Relaxed structures from a DFT study of NH3 adsorbed on hydroxylated wurtzite ZnO(0001), with 5.6 bridging OH per nm²

They can include metastable forms and reference structures, such as a clean host or a free molecule. Learned potentials proposed many of the starting structures, and made any amorphous part.

A slab (H15NO54Zn48), relaxed in r2SCAN+rVV10 with the first 54 atoms held:
118
Lattice="11.174 0 0 -5.587 9.677 0 0 0 29" pbc="T T F"
H 0.863 1.576 5
H 6.45 1.576 5
H 0.863 4.802 5
H 6.45 4.801 5
H 0.863 8.027 5
H 6.45 8.027 5
O 0.86 1.577 5.964
O 6.447 1.577 5.964
O 3.672 3.197 5.997
O 9.259 3.197 5.997
O 0.86 4.803 5.964
O 6.447 4.803 5.964
O -1.915 6.423 5.997
O 3.672 6.423 5.997
O 0.86 8.028 5.964
O 6.447 8.029 5.964
O -1.915 9.648 5.997
O 3.672 9.649 5.997
Zn 4.475 1.585 6.592
Zn 10.062 1.585 6.592
Zn 1.898 3.19 6.626
Zn 7.486 3.19 6.626
Zn -1.112 4.81 6.592
Zn 4.475 4.81 6.592
Zn -3.688 6.416 6.626
Zn 1.899 6.416 6.626
Zn -1.112 8.036 6.592
Zn 4.475 8.036 6.592
Zn -3.688 9.642 6.626
Zn 1.898 9.642 6.626
O 4.606 1.587 8.586
O 10.193 1.587 8.586
O 1.752 3.179 8.559
O 7.339 3.179 8.559
O -0.981 4.812 8.586
O 4.606 4.812 8.586
O 1.752 6.405 8.559
O 7.339 6.405 8.559
O -0.981 8.038 8.586
O 4.606 8.038 8.586
O -3.836 9.63 8.559
O 1.752 9.63 8.559
Zn 3.638 3.2 9.166
Zn 9.225 3.2 9.166
Zn -1.949 6.425 9.166
Zn 3.638 6.425 9.166
Zn -1.949 9.651 9.166
Zn 3.638 9.651 9.166
Zn 0.864 1.565 9.272
Zn 6.451 1.565 9.272
Zn 0.864 4.791 9.272
Zn 6.451 4.79 9.272
Zn 0.864 8.016 9.272
Zn 6.451 8.016 9.272
O 9.191 0.013 11.117
O 9.191 3.143 11.117
O 3.582 3.211 11.148
O -1.983 6.387 11.123
O 3.604 6.446 11.123
O -2.004 9.621 11.148
O 6.412 1.573 11.203
O 0.908 4.828 11.232
O 6.456 4.788 11.222
O 0.869 8.035 11.222
O 6.495 7.995 11.232
O 0.888 1.573 11.269
Zn 4.521 1.578 11.715
Zn -1.024 4.761 11.669
Zn 4.549 4.832 11.712
Zn -1.038 8.001 11.712
Zn 4.563 8.071 11.667
Zn 10.151 1.578 11.832
Zn 7.377 3.157 11.877
Zn 7.397 6.37 11.931
Zn 1.81 6.453 11.932
Zn 1.79 9.666 11.877
Zn 1.774 3.21 11.954
Zn -3.812 9.613 11.953
O -1.014 4.644 13.57
O 4.574 8.181 13.568
O 4.417 1.575 13.657
O 4.518 4.91 13.653
O -1.069 7.916 13.653
O 7.332 0.043 13.83
O 10.186 1.573 13.781
O 7.333 3.102 13.832
O 7.43 6.272 13.945
O 1.843 6.551 13.945
O 1.78 3.284 14.006
O -3.806 9.538 14.004
Zn 3.719 3.268 14.334
Zn -1.867 9.559 14.332
Zn 9.206 3.159 14.441
Zn 6.318 4.691 14.443
Zn 0.734 4.955 14.433
Zn -1.814 6.249 14.389
Zn 3.773 6.577 14.389
Zn 6.323 7.867 14.431
Zn 0.731 8.132 14.444
Zn 3.618 9.664 14.44
Zn 0.842 1.572 14.502
Zn 6.222 1.573 14.515
O 5.331 3.261 15.662
O -0.254 9.567 15.66
O -0.365 5.997 15.788
O 5.221 6.833 15.787
O -1.659 3.544 16.307
H -0.759 5.304 16.349
H 4.823 7.53 16.342
O 3.919 9.264 16.305
N 0.36 1.559 16.477
H -0.267 0.742 16.609
H -0.264 2.376 16.619
H 5.24 3.398 16.608
H -0.344 9.434 16.608
H 8.777 3.333 16.885
H 3.186 9.483 16.885
H 1.08 1.552 17.188

A slab (H12O54Zn48), relaxed in r2SCAN+rVV10 with the first 54 atoms held:
114
Lattice="11.174 0 0 -5.587 9.677 0 0 0 29" pbc="T T F"
H 0.863 1.576 5
H 6.45 1.576 5
H 0.863 4.802 5
H 6.45 4.801 5
H 0.863 8.027 5
H 6.45 8.027 5
O 0.86 1.577 5.964
O 6.447 1.577 5.964
O 3.672 3.197 5.997
O 9.259 3.197 5.997
O 0.86 4.803 5.964
O 6.447 4.803 5.964
O -1.915 6.423 5.997
O 3.672 6.423 5.997
O 0.86 8.028 5.964
O 6.447 8.029 5.964
O -1.915 9.648 5.997
O 3.672 9.649 5.997
Zn 4.475 1.585 6.592
Zn 10.062 1.585 6.592
Zn 1.898 3.19 6.626
Zn 7.486 3.19 6.626
Zn -1.112 4.81 6.592
Zn 4.475 4.81 6.592
Zn -3.688 6.416 6.626
Zn 1.899 6.416 6.626
Zn -1.112 8.036 6.592
Zn 4.475 8.036 6.592
Zn -3.688 9.642 6.626
Zn 1.898 9.642 6.626
O 4.606 1.587 8.586
O 10.193 1.587 8.586
O 1.752 3.179 8.559
O 7.339 3.179 8.559
O -0.981 4.812 8.586
O 4.606 4.812 8.586
O 1.752 6.405 8.559
O 7.339 6.405 8.559
O -0.981 8.038 8.586
O 4.606 8.038 8.586
O -3.836 9.63 8.559
O 1.752 9.63 8.559
Zn 3.638 3.2 9.166
Zn 9.225 3.2 9.166
Zn -1.949 6.425 9.166
Zn 3.638 6.425 9.166
Zn -1.949 9.651 9.166
Zn 3.638 9.651 9.166
Zn 0.864 1.565 9.272
Zn 6.451 1.565 9.272
Zn 0.864 4.791 9.272
Zn 6.451 4.79 9.272
Zn 0.864 8.016 9.272
Zn 6.451 8.016 9.272
O 9.185 0.002 11.15
O 3.611 3.226 11.146
O 9.185 3.157 11.15
O -1.941 6.379 11.106
O 3.646 6.457 11.106
O -1.976 9.609 11.146
O 6.429 1.575 11.198
O 0.918 4.824 11.213
O 6.436 4.786 11.206
O 0.849 8.04 11.206
O 6.505 8.001 11.213
O 0.846 1.574 11.343
Zn 4.542 1.579 11.703
Zn -1.005 4.776 11.705
Zn 4.582 8.06 11.705
Zn 4.556 4.859 11.791
Zn -1.031 7.976 11.791
Zn 10.077 1.579 11.875
Zn 1.814 3.237 11.903
Zn 7.34 3.177 11.899
Zn 7.426 6.354 11.867
Zn 1.839 6.472 11.867
Zn -3.773 9.588 11.903
Zn 1.753 9.648 11.899
O 4.407 1.576 13.628
O -0.882 4.634 13.607
O 4.705 8.196 13.608
O 4.485 4.957 13.724
O -1.102 7.873 13.723
O 7.262 0.012 13.845
O 7.262 3.139 13.845
O 7.505 6.276 13.801
O 1.918 6.551 13.801
O 10.083 1.577 13.96
O 1.802 3.24 13.993
O -3.785 9.587 13.992
Zn 0.824 1.575 14.086
Zn 3.762 3.269 14.336
Zn 0.878 4.995 14.345
Zn 6.465 7.833 14.344
Zn -1.825 9.56 14.336
Zn 9.126 3.278 14.426
Zn 3.54 9.552 14.426
Zn 6.198 1.575 14.537
Zn -1.807 6.154 14.54
Zn 3.78 6.676 14.54
Zn 6.312 4.8 14.564
Zn 0.726 8.028 14.564
O 5.304 3.191 15.709
O 0.069 6.323 15.69
O 5.656 6.505 15.69
O -0.284 9.636 15.709
O -2.25 4.595 15.903
O 3.336 8.235 15.902
H 8.163 4.545 16.488
H 2.576 8.284 16.489
H -0.145 6.093 16.598
H 5.445 6.735 16.599
H 5.159 3.18 16.659
H -0.428 9.645 16.658
